Relaxed structures: P-3m1 CaZn2As2(0001) on Fd-3m Ge(111)

1 cell of CaZn2As2(0001) on 1 of Ge(111), with [1-210] along [10-1]; the film is strained by −3.2% and −3.2% in the plane and +2.0% along its normal. The learned potential PET-MAD placed the film on the substrate, for up to three pairs of terminations. DFT then relaxed up to 6 Å on each side of the interface, with the rest of the substrate held and the rest of the film rigid, and the same atoms of each slab alone.

The interface (8 As, 4 Ca, 14 Ge, 1 H and 8 Zn atoms), relaxed in r2SCAN+rVV10:
35
Lattice="4.0008 0 0 -2.0004 3.4648 0 0 0 64" pbc="T T F"
H 2.011 1.156 6.651
Ge 2.009 1.157 8.193
Ge 0.008 2.312 8.972
Ge 0.007 2.311 11.417
Ge 0.007 0.001 12.239
Ge 0 0 14.688
Ge 2 1.155 15.505
Ge 2 1.155 17.955
Ge 0 2.31 18.771
Ge 0 2.31 21.221
Ge 0 0 22.038
Ge 3.989 0.006 24.495
Ge 1.991 1.159 25.32
Ge 1.986 1.16 27.781
Ge -0.006 2.311 28.592
Zn -0.009 2.308 31.051
As 1.997 3.46 31.787
Ca 1.997 1.15 33.611
As -0.003 2.305 35.501
Zn 2.001 3.458 36.301
Zn 0.001 2.303 38.086
As 2.001 3.458 38.906
Ca 2.001 1.148 40.745
As 0.001 2.303 42.583
Zn 2.001 3.458 43.403
Zn 0.001 2.303 45.187
As 2.001 3.458 46.007
Ca 2.001 1.148 47.846
As 0.001 2.303 49.685
Zn 2.001 3.458 50.505
Zn 0.001 2.303 52.289
As 2.001 3.457 53.1
Ca 1.999 1.147 54.933
As -0.001 2.301 56.906
Zn 2.001 3.457 57.339

The strained slab of P-3m1 CaZn2As2(0001) alone (8 As, 4 Ca and 8 Zn atoms), relaxed in r2SCAN+rVV10:
20
Lattice="4.0008 0 0 -2.0004 3.4648 0 0 0 40.32" pbc="T T F"
Zn -0.01 2.309 7.116
As 3.989 0 7.549
Ca 1.989 1.154 9.52
As -0.01 2.308 11.355
Zn 1.991 3.463 12.167
Zn -0.01 2.308 13.951
As 1.991 3.463 14.771
Ca 1.991 1.153 16.61
As -0.009 2.308 18.449
Zn 1.991 3.463 19.268
Zn -0.01 2.308 21.053
As 1.991 3.463 21.873
Ca 1.991 1.153 23.712
As -0.009 2.308 25.551
Zn 1.991 3.463 26.37
Zn -0.01 2.308 28.154
As 1.991 3.463 28.965
Ca 1.988 1.153 30.798
As -0.012 2.307 32.771
Zn 1.991 3.462 33.204
